Relaxed crystal structures

ScCo2Ga (Fm-3m), relaxed in r2SCAN:
{"group": "Fm-3m", "cell": {"a": 5.967}, "sites": [["Co", "8c", 0.25, 0.25, 0.25], ["Sc", "4a", 0, 0, 0], ["Ga", "4b", 0.5, 0.5, 0.5]]}
